Relaxed surfaces of MoTe2As2 (P3m1)

Miller indices refer to the conventional cell with roughly a = 3.5 Å, c = 11.4 Å. A slab's termination, or an adsorbate's site, needn't be the most stable one. Unless it was free, the lattice is the bulk crystal's, which may come from another functional.

A (10-13) slab (12 As, 6 Mo and 12 Te atoms), relaxed in r2SCAN+rVV10 with the first 15 atoms held:
30
Lattice="3.564 0 0 1.782 14.9559 0 0 0 31.103" pbc="T T F"
Te 1.782 5.933 11.906
As 3.564 14.536 12.138
As 3.564 0.019 13.794
Mo 3.564 6.698 13.819
Te 1.782 8.738 14.118
Te 3.564 4.022 14.33
As 1.782 12.625 14.561
Mo 1.782 4.787 16.243
As 3.564 13.064 16.218
Te 3.564 6.827 16.542
Te 1.782 2.111 16.754
As 3.564 10.714 16.985
As 1.782 11.153 18.642
Mo 3.564 2.876 18.667
Te 1.782 4.916 18.965
As 1.782 3.191 7.727
As 3.564 4.178 9.057
Te 3.564 8.209 9.472
As 3.564 1.811 9.831
Mo 1.782 8.566 11.439
As 1.782 2.014 11.575
Te 3.564 10.641 11.712
Te 3.564 0.086 19.113
As 1.782 9.043 19.893
Mo 1.782 1.211 20.881
Te 3.564 12.423 20.998
Te 3.564 3.213 21.403
As 3.564 9.718 21.463
Mo 1.782 14.344 21.796
Te 1.782 0.519 23.5

A (10-13) slab (12 As, 6 Mo and 12 Te atoms), relaxed in r2SCAN+rVV10 with the first 15 atoms held:
30
Lattice="3.564 0 0 1.782 14.9559 0 0 0 31.103" pbc="T T F"
Te 1.782 5.933 11.906
As 3.564 14.536 12.138
As 3.564 0.019 13.794
Mo 3.564 6.698 13.819
Te 1.782 8.738 14.118
Te 3.564 4.022 14.33
As 1.782 12.625 14.561
Mo 1.782 4.787 16.243
As 3.564 13.064 16.218
Te 3.564 6.827 16.542
Te 1.782 2.111 16.754
As 3.564 10.714 16.985
As 1.782 11.153 18.642
Mo 3.564 2.876 18.667
Te 1.782 4.916 18.965
As 1.782 3.186 7.725
As 3.564 4.165 9.059
Te 3.564 8.099 9.467
As 3.564 1.785 9.825
Mo 1.782 8.578 11.43
As 1.782 2.011 11.564
Te 3.564 10.636 11.59
Te 3.564 0.084 19.115
As 1.782 9.02 19.855
Mo 1.782 1.208 20.882
Te 3.564 12.401 21.046
Te 3.564 3.211 21.403
As 3.564 9.661 21.432
Mo 1.782 14.346 21.795
Te 1.782 0.515 23.501

A (01-13) slab (24 As, 12 Mo and 24 Te atoms), relaxed in r2SCAN+rVV10 with the first 22 atoms held:
60
Lattice="7.128 0 0 -1.782 14.9559 0 0 0 29.1229" pbc="T T F"
Te 0 5.248 12.138
Te 3.564 5.248 12.138
As 0 10.408 13.31
As 3.564 10.408 13.31
As 1.782 12.122 13.269
As 5.346 12.122 13.269
Mo 1.782 4.481 14.052
Mo 5.346 4.481 14.052
Te 0 2.443 14.349
Te 3.564 2.443 14.349
Te 1.782 7.159 14.561
Te 5.346 7.159 14.561
As 1.782 12.319 15.734
As 5.346 12.319 15.734
As 0 14.033 15.693
As 3.564 14.033 15.693
Mo 0 6.392 16.476
Mo 3.564 6.392 16.476
Te 1.782 4.354 16.773
Te 5.346 4.354 16.773
Te 0 9.07 16.985
Te 3.564 9.07 16.985
Te 0 0.991 7.502
Te 1.782 14.423 7.788
As 0 6.229 8.307
As 3.565 6.234 8.303
As 1.781 7.794 8.554
As 5.348 7.795 8.557
Te 5.346 13.859 9.158
Mo 2.12 0.874 9.462
Mo 5.008 0.874 9.462
Te 1.797 3.447 9.699
Te 5.332 3.447 9.701
As -0.003 10.099 10.85
As 3.567 10.098 10.85
As 1.782 8.391 10.979
As 5.346 8.387 10.984
Mo 0.001 2.558 11.616
Mo 3.563 2.567 11.626
Te 1.799 0.479 12.006
Te 5.33 0.48 12.005
As -0.001 1.254 17.883
As 3.565 1.255 17.881
As 0 14.516 18.141
As 3.564 14.512 18.139
Mo 5.346 8.323 18.895
Mo 1.782 8.357 18.951
Te 1.782 11.082 19.105
Te -0.033 6.281 19.173
Te 3.597 6.28 19.173
Te 5.346 11.029 19.589
As -0.009 2.058 20.251
As 3.573 2.059 20.25
As 1.782 3.63 20.441
As 5.346 3.662 20.472
Mo 0.335 9.982 21.053
Mo 3.229 9.981 21.053
Te 1.782 7.807 21.63
Te 5.346 8.311 21.694
Te 1.783 11.349 22.778
